Relaxed structures: F-43m TiPtSn(110) on P31c Si3N4(10-10)

3 cells of TiPtSn(110) on 2 of Si3N4(10-10), with [1-1-2] along [1-210]; the film is strained by +4.9% and +2.3% in the plane and −3.1% along its normal. The learned potential PET-MAD placed the film on the substrate, for up to three pairs of terminations. DFT then relaxed up to 6 Å on each side of the interface, with the rest of the substrate held and the rest of the film rigid, and the same atoms of each slab alone.

The interface (96 N, 33 Pt, 72 Si, 33 Sn and 33 Ti atoms), relaxed in r2SCAN+rVV10:
267
Lattice="0 7.7442 0 -11.2272 0 0 0 0 56" pbc="T T F"
N -10.384 6.242 6.623
N -4.771 6.242 6.623
N -9.709 1.291 6.806
N -4.096 1.291 6.806
N -8.443 3.973 7.204
N -2.829 3.973 7.204
Si -10.549 0.008 7.314
Si -4.936 0.008 7.314
Si -9.388 5.329 7.506
Si -3.775 5.329 7.506
Si -9.474 2.566 7.815
Si -3.86 2.566 7.815
Si -7.068 3.574 8.473
Si -1.454 3.574 8.473
N -11.09 2.799 8.711
N -5.476 2.799 8.711
N -5.782 0 8.856
N -0.168 0 8.856
N -8.212 2.407 9.013
N -2.599 2.407 9.013
N -9.683 5.553 9.179
N -4.07 5.553 9.179
N -6.954 5.07 9.378
N -1.34 5.07 9.378
Si -5.631 6.179 9.633
Si -0.017 6.179 9.633
Si -5.647 1.431 9.901
Si -0.034 1.431 9.901
Si -8.431 5.232 10.296
Si -2.817 5.232 10.296
Si -8.442 2.238 10.663
Si -2.828 2.238 10.663
N -9.784 1.181 10.875
N -4.171 1.181 10.875
N -6.88 1.651 11.162
N -1.266 1.651 11.162
N -8.733 3.848 11.267
N -3.12 3.848 11.267
N -11.046 6.541 11.321
N -5.433 6.541 11.321
N -8.233 6.516 11.416
N -2.62 6.516 11.416
Si -9.64 7.454 11.777
Si -4.027 7.454 11.777
Si -6.78 6.429 12.363
Si -1.166 6.429 12.363
Si -6.78 1.629 12.906
Si -1.166 1.629 12.906
Si -8.422 4.094 12.935
Si -2.808 4.094 12.935
N -6.89 4.9 13.179
N -1.277 4.9 13.179
N -9.584 0 13.484
N -6.777 0 13.484
N -3.97 0 13.484
N -1.163 0 13.484
N -11.009 2.452 13.505
N -8.203 2.452 13.463
N -5.396 2.452 13.505
N -2.589 2.452 13.463
N -9.697 4.9 13.789
N -4.083 4.9 13.789
Si -5.615 4.094 14.034
Si -0.001 4.094 14.034
Si -9.587 1.629 14.062
Si -3.973 1.629 14.062
Si -9.587 6.429 14.606
Si -3.973 6.429 14.606
Si -6.78 7.431 15.184
Si -1.166 7.431 15.184
N -11.009 6.5 15.597
N -8.203 6.536 15.618
N -5.396 6.5 15.597
N -2.589 6.536 15.618
N -5.929 3.872 15.72
N -0.316 3.872 15.72
N -9.697 1.687 15.795
N -4.083 1.687 15.795
N -6.89 1.158 16.1
N -1.277 1.158 16.1
Si -5.615 2.301 16.371
Si -0.001 2.301 16.371
Si -5.615 5.221 16.755
Si -0.001 5.221 16.755
Si -8.422 1.349 16.92
Si -2.808 1.349 16.92
Si -8.422 6.173 17.304
Si -2.808 6.173 17.304
N -9.697 5.03 17.575
N -4.083 5.03 17.575
N -6.89 5.559 17.88
N -1.277 5.559 17.88
N -8.736 0 17.955
N -3.123 0 17.955
N -8.203 2.628 18.078
N -2.589 2.628 18.078
N -11.009 2.664 18.057
N -5.396 2.664 18.057
Si -9.587 3.558 18.491
Si -3.973 3.558 18.491
Si -6.78 2.557 19.07
Si -1.166 2.557 19.07
Si -8.422 0.222 19.641
Si -2.808 0.222 19.641
Si -6.78 5.501 19.613
Si -1.166 5.501 19.613
N -6.89 1.028 19.886
N -1.277 1.028 19.886
N -9.584 3.872 20.191
N -6.777 3.872 20.191
N -3.97 3.872 20.191
N -1.163 3.872 20.191
N -11.009 6.324 20.212
N -8.203 6.324 20.17
N -5.396 6.324 20.212
N -2.589 6.324 20.17
N -9.697 1.028 20.496
N -4.083 1.028 20.496
Si -5.615 0.222 20.741
Si -0.001 0.222 20.741
Si -9.587 5.501 20.769
Si -3.973 5.501 20.769
Si -9.581 2.556 21.32
Si -3.959 2.559 21.311
Si -6.787 3.565 21.892
Si -1.153 3.561 21.892
N -11.004 2.635 22.319
N -8.189 2.644 22.323
N -5.383 2.643 22.279
N -0.313 0.023 22.432
N -2.578 2.669 22.35
N -5.924 7.743 22.423
N -9.722 5.542 22.498
N -4.113 5.523 22.498
N -6.928 5.038 22.806
N -1.28 5.038 22.799
Si -5.644 6.161 23.072
Si -0.002 6.194 23.068
Si -5.599 1.368 23.422
Si -11.197 1.359 23.489
Si -2.828 5.173 23.597
Si -8.457 5.263 23.649
Si -8.381 2.296 24.019
Si -2.781 2.282 24.043
N -4.07 1.139 24.248
N -9.688 1.207 24.312
N -6.798 1.777 24.57
N -1.251 1.653 24.66
N -8.732 3.87 24.662
N -3.065 3.857 24.7
N -2.626 6.478 24.71
N -8.281 6.623 24.703
N -5.448 6.49 24.768
N -11.031 6.58 24.76
Si -4.019 7.395 25.143
Si -9.65 7.527 25.352
Si -1.208 6.368 25.669
Si -6.904 6.498 25.734
Si -6.365 1.737 26.303
Si -1.232 1.46 26.404
Si -8.436 3.917 26.353
Si -2.715 4.064 26.402
N -1.158 4.896 26.608
N -7.269 5.122 26.659
N -6.741 0.06 26.819
N -7.921 2.335 26.894
N -2.573 2.4 26.919
N -1.508 7.51 26.963
Sn -3.76 7.618 27.72
Pt -10.697 0.549 27.77
Ti -4.236 2.639 27.943
Ti -8.14 0.515 28.031
Sn -10.34 3.25 27.968
Pt -3.801 5.106 28.318
Ti -1.3 5.819 28.258
Sn -6.404 5.138 28.544
Pt -7.485 2.832 28.922
Pt -3.477 1.325 30.098
Ti -0.776 1.565 30.124
Sn -10.16 6.805 30.058
Pt -11.222 4.223 30.248
Sn -2.679 3.929 30.37
Ti -4.579 6.608 30.36
Pt -7.45 6.717 30.391
Sn -6.196 1.341 30.519
Ti -8.464 4.325 30.523
Pt -11.134 0.243 32.334
Sn -2.632 0.17 32.376
Ti -8.379 0.252 32.421
Sn -10.214 2.785 32.363
Ti -4.557 2.757 32.422
Pt -3.639 5.364 32.434
Ti -0.833 5.444 32.386
Pt -7.449 2.821 32.492
Sn -6.375 5.322 32.45
Sn -6.402 1.465 34.516
Pt -3.652 1.508 34.516
Ti -0.838 1.507 34.516
Sn -2.66 4.046 34.516
Pt -11.136 4.089 34.516
Ti -8.323 4.088 34.516
Sn -10.145 6.628 34.516
Pt -7.394 6.67 34.516
Ti -4.58 6.669 34.516
Pt -11.136 0.217 36.632
Ti -8.323 0.216 36.632
Sn -2.66 0.174 36.631
Sn -10.145 2.756 36.631
Pt -7.394 2.798 36.632
Ti -4.58 2.797 36.632
Sn -6.402 5.337 36.631
Pt -3.652 5.38 36.632
Ti -0.838 5.379 36.632
Sn -6.402 1.465 38.747
Pt -3.652 1.508 38.748
Ti -0.838 1.507 38.747
Sn -2.66 4.046 38.747
Pt -11.136 4.089 38.748
Ti -8.323 4.088 38.747
Sn -10.145 6.628 38.747
Pt -7.394 6.67 38.748
Ti -4.58 6.669 38.747
Pt -11.136 0.217 40.864
Ti -8.323 0.216 40.863
Sn -2.66 0.174 40.863
Sn -10.145 2.756 40.863
Pt -7.394 2.798 40.864
Ti -4.58 2.797 40.863
Sn -6.402 5.337 40.863
Pt -3.652 5.38 40.864
Ti -0.838 5.379 40.863
Sn -6.402 1.465 42.979
Pt -3.652 1.508 42.979
Ti -0.838 1.507 42.979
Sn -2.66 4.046 42.979
Pt -11.136 4.089 42.979
Ti -8.323 4.088 42.979
Sn -10.145 6.628 42.979
Pt -7.394 6.67 42.979
Ti -4.58 6.669 42.979
Pt -11.14 0.218 45.08
Ti -8.327 0.222 45.066
Sn -2.663 0.178 45.095
Sn -10.148 2.76 45.095
Pt -7.397 2.799 45.08
Ti -4.585 2.803 45.066
Sn -6.405 5.341 45.095
Pt -3.655 5.381 45.08
Ti -0.842 5.385 45.066
Sn -6.384 1.442 47.145
Sn -2.642 4.024 47.145
Sn -10.127 6.605 47.145
Pt -3.669 1.529 47.198
Ti -0.851 1.521 47.221
Pt -11.154 4.11 47.198
Ti -8.336 4.102 47.221
Pt -7.412 6.691 47.198
Ti -4.593 6.684 47.221
Pt -11.157 0.255 49.135
Ti -8.437 0.372 49.12
Pt -7.415 2.836 49.135
Ti -4.694 2.953 49.12
Pt -3.672 5.418 49.135
Ti -0.952 5.535 49.12
Sn -2.687 0.226 49.404
Sn -10.172 2.807 49.404
Sn -6.43 5.388 49.404

The strained slab of F-43m TiPtSn(110) alone (33 Pt, 33 Sn and 33 Ti atoms), relaxed in r2SCAN+rVV10:
99
Lattice="0 7.7442 0 -11.2272 0 0 0 0 34.56" pbc="T T F"
Sn -2.683 0.3 6.582
Sn -10.207 2.927 6.572
Sn -6.299 5.298 6.752
Pt -11.113 0.275 6.932
Ti -8.454 0.471 6.949
Pt -7.372 2.806 6.935
Ti -4.579 2.869 6.864
Pt -3.552 5.399 6.931
Ti -0.886 5.519 6.899
Ti -0.821 1.554 8.829
Ti -8.337 4.125 8.827
Pt -7.393 6.727 8.82
Ti -4.536 6.726 8.811
Sn -6.337 1.458 8.917
Pt -3.639 1.551 8.862
Sn -2.608 4.03 8.928
Pt -11.134 4.144 8.868
Sn -10.098 6.622 8.906
Sn -6.378 5.367 10.941
Pt -11.109 0.244 10.985
Sn -2.625 0.197 10.963
Ti -8.307 0.263 10.967
Sn -10.117 2.777 10.963
Pt -7.375 2.827 10.983
Ti -4.571 2.848 10.982
Pt -3.634 5.413 10.985
Ti -0.828 5.429 10.986
Sn -6.376 1.491 13.079
Pt -3.625 1.534 13.079
Ti -0.811 1.533 13.079
Pt -11.11 4.115 13.079
Ti -8.296 4.114 13.079
Sn -2.633 4.072 13.079
Sn -10.118 6.654 13.079
Pt -7.367 6.696 13.079
Ti -4.554 6.695 13.079
Pt -11.11 0.243 15.195
Ti -8.296 0.242 15.195
Sn -2.633 0.2 15.194
Sn -10.118 2.782 15.194
Pt -7.367 2.824 15.195
Ti -4.554 2.823 15.195
Sn -6.376 5.363 15.194
Pt -3.625 5.406 15.195
Ti -0.811 5.405 15.195
Sn -6.376 1.491 17.31
Pt -3.625 1.534 17.311
Ti -0.811 1.533 17.311
Pt -11.11 4.115 17.311
Ti -8.296 4.114 17.311
Sn -2.633 4.072 17.31
Sn -10.118 6.654 17.31
Pt -7.367 6.696 17.311
Ti -4.554 6.695 17.311
Pt -11.11 0.243 19.427
Ti -8.296 0.242 19.426
Sn -2.633 0.2 19.426
Sn -10.118 2.782 19.426
Pt -7.367 2.824 19.427
Ti -4.554 2.823 19.426
Sn -6.376 5.363 19.426
Pt -3.625 5.406 19.427
Ti -0.811 5.405 19.426
Sn -6.376 1.491 21.542
Pt -3.625 1.534 21.542
Ti -0.811 1.533 21.542
Pt -11.11 4.115 21.542
Ti -8.296 4.114 21.542
Sn -2.633 4.072 21.542
Sn -10.118 6.654 21.542
Pt -7.367 6.696 21.542
Ti -4.554 6.695 21.542
Pt -11.113 0.244 23.643
Ti -8.3 0.248 23.629
Pt -7.371 2.825 23.643
Ti -4.558 2.829 23.629
Pt -3.629 5.407 23.643
Ti -0.816 5.411 23.629
Sn -2.636 0.204 23.658
Sn -10.121 2.786 23.658
Sn -6.379 5.367 23.658
Sn -6.358 1.468 25.708
Sn -2.615 4.05 25.708
Sn -10.1 6.631 25.708
Ti -0.824 1.547 25.784
Pt -3.643 1.555 25.761
Pt -11.127 4.136 25.761
Ti -8.309 4.128 25.784
Pt -7.385 6.718 25.761
Ti -4.567 6.71 25.784
Pt -11.131 0.281 27.699
Ti -8.41 0.398 27.684
Pt -7.388 2.862 27.699
Ti -4.668 2.98 27.684
Pt -3.646 5.444 27.699
Ti -0.925 5.561 27.684
Sn -2.661 0.252 27.967
Sn -10.145 2.833 27.967
Sn -6.403 5.414 27.967

The interface (96 N, 33 Pt, 72 Si, 33 Sn and 33 Ti atoms), relaxed in r2SCAN+rVV10:
267
Lattice="0 7.7442 0 -11.2272 0 0 0 0 56" pbc="T T F"
Si -5.657 0.753 7.044
Si -0.044 0.753 7.044
N -9.63 1.053 7.186
N -4.016 1.053 7.186
N -9.039 3.832 7.321
N -3.425 3.832 7.321
N -6.952 1.631 7.516
N -1.338 1.631 7.516
N -11.148 6.882 7.536
N -5.534 6.882 7.536
Si -8.588 2.337 7.668
Si -2.974 2.337 7.668
N -8.276 6.314 7.893
N -2.663 6.314 7.893
Si -9.547 7.311 8.147
Si -3.933 7.311 8.147
Si -8.569 4.718 8.636
Si -2.955 4.718 8.636
Si -6.773 6.425 8.655
Si -1.159 6.425 8.655
Si -6.821 1.581 9.335
Si -1.208 1.581 9.335
N -6.881 4.861 9.332
N -1.267 4.861 9.332
N -8.334 2.305 9.486
N -2.721 2.305 9.486
N -11.06 2.429 9.823
N -5.447 2.429 9.823
N -9.642 7.73 9.816
N -6.766 7.704 9.83
N -4.028 7.73 9.816
N -1.152 7.704 9.83
N -9.76 4.974 9.95
N -4.146 4.974 9.95
Si -9.627 1.611 10.348
Si -4.014 1.611 10.348
Si -5.645 4.106 10.261
Si -0.031 4.106 10.261
Si -9.611 6.413 10.9
Si -3.997 6.413 10.9
Si -6.785 7.4 11.502
Si -1.172 7.4 11.502
N -11.004 6.506 11.921
N -8.209 6.502 11.898
N -5.39 6.506 11.921
N -2.595 6.502 11.898
N -5.929 3.872 11.993
N -0.316 3.872 11.993
N -9.697 1.687 12.069
N -4.083 1.687 12.069
N -6.89 1.158 12.374
N -1.277 1.158 12.374
Si -5.615 2.301 12.644
Si -0.001 2.301 12.644
Si -5.615 5.221 13.028
Si -0.001 5.221 13.028
Si -8.422 1.349 13.194
Si -2.808 1.349 13.194
Si -8.422 6.173 13.578
Si -2.808 6.173 13.578
N -9.697 5.03 13.848
N -4.083 5.03 13.848
N -8.736 0 14.229
N -3.123 0 14.229
N -6.89 5.559 14.154
N -1.277 5.559 14.154
N -11.009 2.664 14.331
N -5.396 2.664 14.331
N -8.203 2.628 14.352
N -2.589 2.628 14.352
Si -9.587 3.558 14.765
Si -3.973 3.558 14.765
Si -6.78 2.557 15.343
Si -1.166 2.557 15.343
Si -8.422 0.222 15.915
Si -2.808 0.222 15.915
Si -6.78 5.501 15.886
Si -1.166 5.501 15.886
N -6.89 1.028 16.159
N -1.277 1.028 16.159
N -8.203 6.324 16.444
N -2.589 6.324 16.444
N -9.584 3.872 16.465
N -6.777 3.872 16.465
N -3.97 3.872 16.465
N -1.163 3.872 16.465
N -11.009 6.324 16.485
N -5.396 6.324 16.485
N -9.697 1.028 16.77
N -4.083 1.028 16.77
Si -5.615 0.222 17.014
Si -0.001 0.222 17.014
Si -9.587 5.501 17.043
Si -3.973 5.501 17.043
Si -9.587 2.557 17.586
Si -3.973 2.557 17.586
Si -6.78 3.558 18.164
Si -1.166 3.558 18.164
N -11.009 2.628 18.577
N -5.396 2.628 18.577
N -8.203 2.664 18.598
N -2.589 2.664 18.598
N -5.929 0 18.7
N -0.316 0 18.7
N -9.697 5.559 18.775
N -4.083 5.559 18.775
N -6.89 5.03 19.081
N -1.277 5.03 19.081
Si -5.615 6.173 19.351
Si -0.001 6.173 19.351
Si -5.615 1.349 19.735
Si -0.001 1.349 19.735
Si -8.422 5.221 19.901
Si -2.808 5.221 19.901
Si -8.422 2.301 20.285
Si -2.808 2.301 20.285
N -9.697 1.158 20.555
N -4.083 1.158 20.555
N -6.893 1.667 20.844
N -1.292 1.667 20.849
N -8.732 3.887 20.942
N -3.101 3.884 20.968
N -11.012 6.505 21.032
N -8.182 6.507 21.038
N -5.386 6.536 21.036
N -2.578 6.493 21.073
Si -9.584 7.397 21.439
Si -3.967 7.423 21.474
Si -1.157 6.445 22.069
Si -6.771 6.464 22.055
Si -6.761 1.652 22.573
Si -1.18 1.663 22.579
Si -8.403 4.138 22.633
Si -2.818 4.133 22.674
N -6.89 4.964 22.897
N -1.287 4.955 22.976
N -11.013 2.539 23.058
N -8.191 2.469 23.063
N -5.391 2.53 23.114
N -9.59 7.707 23.107
N -6.729 0.022 23.2
N -1.141 0.03 23.172
N -2.595 2.473 23.173
N -3.983 7.741 23.168
Si -9.607 1.631 23.497
N -9.654 4.93 23.565
N -4.072 4.936 23.61
Si -4.024 1.65 23.667
Si -11.19 4.126 23.762
Si -5.651 4.138 23.812
Si -9.596 6.478 24.393
Si -4 6.487 24.404
Si -6.722 7.418 24.924
Si -1.084 7.424 24.87
N -9.671 1.639 25.177
N -4.194 1.663 25.404
N -6.162 3.85 25.376
N -10.976 6.565 25.419
N -8.296 6.917 25.436
N -2.673 6.954 25.423
N -0.209 3.791 25.455
N -5.327 6.625 25.511
N -1.234 1.199 25.749
N -6.885 1.132 25.892
Si -11.053 2.183 25.988
Si -5.695 2.382 25.973
Si -8.591 0.774 26.161
Si -2.924 0.853 26.225
Ti -0.472 4.284 27.213
Ti -5.101 6.415 27.496
Sn -3.166 3.816 27.686
Pt -5.756 3.938 27.797
Pt -2.438 6.484 27.774
Sn -10.892 6.821 27.793
Ti -1.333 1.55 27.986
Pt -9.87 1.42 28.084
Sn -7.365 1.99 28.433
Sn -7.124 5.333 29.71
Pt -6.081 0.122 29.83
Sn -3.381 0.19 29.867
Ti -5.037 2.789 29.929
Pt -9.927 5.409 29.898
Ti -1.495 5.362 29.918
Ti -8.851 0.045 30.006
Pt -2.378 2.773 30.043
Sn -10.854 2.89 30.061
Sn -7.055 1.516 32.01
Ti -8.893 4.089 31.979
Pt -6.128 4.088 31.982
Ti -5.202 6.614 31.984
Sn -10.867 6.681 32.039
Pt -2.376 6.65 32.016
Pt -9.803 1.439 32.083
Ti -1.421 1.45 32.065
Sn -3.391 4.145 32.092
Ti -8.917 0.182 34.137
Pt -6.103 0.18 34.137
Sn -3.353 0.223 34.136
Sn -10.838 2.805 34.136
Ti -5.175 2.763 34.137
Pt -2.361 2.762 34.137
Pt -9.846 5.343 34.137
Ti -1.433 5.344 34.137
Sn -7.095 5.386 34.136
Pt -9.846 1.471 36.253
Sn -7.095 1.514 36.252
Ti -1.433 1.472 36.252
Ti -8.917 4.054 36.252
Pt -6.103 4.053 36.253
Sn -3.353 4.095 36.252
Ti -5.175 6.635 36.252
Pt -2.361 6.634 36.253
Sn -10.838 6.677 36.252
Ti -8.917 0.182 38.368
Pt -6.103 0.18 38.368
Sn -3.353 0.223 38.368
Sn -10.838 2.805 38.368
Ti -5.175 2.763 38.368
Pt -2.361 2.762 38.368
Pt -9.846 5.343 38.368
Ti -1.433 5.344 38.368
Sn -7.095 5.386 38.368
Pt -9.846 1.471 40.484
Sn -7.095 1.514 40.484
Ti -1.433 1.472 40.484
Ti -8.917 4.054 40.484
Pt -6.103 4.053 40.484
Sn -3.353 4.095 40.484
Ti -5.175 6.635 40.484
Pt -2.361 6.634 40.484
Sn -10.838 6.677 40.484
Ti -8.917 0.182 42.6
Pt -6.103 0.18 42.6
Sn -3.353 0.223 42.599
Sn -10.838 2.805 42.599
Ti -5.175 2.763 42.6
Pt -2.361 2.762 42.6
Pt -9.846 5.343 42.6
Ti -1.433 5.344 42.6
Sn -7.095 5.386 42.599
Pt -9.842 1.47 44.701
Sn -7.092 1.51 44.716
Ti -1.428 1.466 44.686
Ti -8.913 4.048 44.686
Pt -6.1 4.052 44.701
Sn -3.35 4.091 44.716
Ti -5.17 6.629 44.686
Pt -2.358 6.633 44.701
Sn -10.835 6.672 44.716
Ti -8.904 0.167 46.841
Pt -6.086 0.159 46.819
Sn -3.371 0.246 46.765
Ti -5.162 2.749 46.841
Pt -2.343 2.741 46.819
Sn -10.856 2.827 46.765
Pt -9.828 5.322 46.819
Ti -1.419 5.33 46.841
Sn -7.113 5.409 46.765
Ti -1.318 1.316 48.741
Ti -8.803 3.897 48.741
Ti -5.061 6.479 48.741
Pt -9.825 1.433 48.756
Pt -6.083 4.015 48.756
Pt -2.34 6.596 48.756
Sn -7.068 1.463 49.025
Sn -3.326 4.044 49.025
Sn -10.81 6.625 49.025
